Computed properties of BaCa2Ti3F18 (Immm)

This crystal was derived from SrTiF6 (R-3; itself a constructed crystal) by replacing Sr by Ba, then replacing 66.7% of the Ba by Ca in an ordered pattern.

We optimised the atoms and lattice with plane-wave r2SCAN in VASP, keeping the symmetry. We then ran the hybrid HSE06 (VASP) on the result. For comparison we relaxed it with PBEsol (VASP) and the machine-learned potential PET-MAD-S 1.6.

Computing times, on virtual CPUs of a shared Intel Xeon server
Method | k-points | One run
r2SCAN (VASP) | 4×4×4 | not given
r2SCAN (GPAW) | 4×4×4 | 63 min on 8 CPUs
PBEsol (VASP) | 4×4×4 | not given
HSE06 (VASP) | 2×2×2 | not given
PET-MAD-S 1.6 | n/a | under 1 s on 1 CPU
One run is the wall time to compute the 24-atom cell from scratch, at fixed geometry with those k-points, plus any analysis of its bands, orbitals and charges, which differs between methods.

A machine-learned potential finds that this structure, once disturbed, distorts and gains at least 7 meV per atom.

Orthorhombic, Immm (No. 71), with a = 5.933 Å, b = 8.516 Å, c = 18.138 Å
F 8m (0.273, 0, 0.4268), 8m (0.279, 0, 0.1072), 8m (0.277, 0, 0.2534), 4g (0, 0.285, 0), 8l (0, 0.277, 0.3235)
Ti 2d (0, 1/2, 0), 4j (1/2, 0, 0.1800)
Ca 4i (0, 0, 0.3374)
Ba 2a (0, 0, 0)

Ba has 6 F at 2.43 to 2.55 Å; Ca has 6 F at 2.24 to 2.37 Å; Ti has 6 F at 1.83 to 1.90 Å.

Property | Method and value
Band gap (eV) | r2SCAN gives 5.12, HSE06 gives 6.76, PBEsol gives 4.62
Formation energy (eV/atom) | r2SCAN gives −3.904, PBEsol gives −3.647, PET-MAD-S 1.6 gives −3.911
Volume per atom (Å³) | r2SCAN gives 19.09, PBEsol gives 18.87, PET-MAD-S 1.6 gives 19.07

In r2SCAN the gap is direct in this ordered cell; the valence edge is mainly F p; the conduction edge is mainly Ti d.

At 0 K, PET-MAD-S 1.6 finds it unstable, with imaginary vibration at the zone centre (down to 72i cm⁻¹).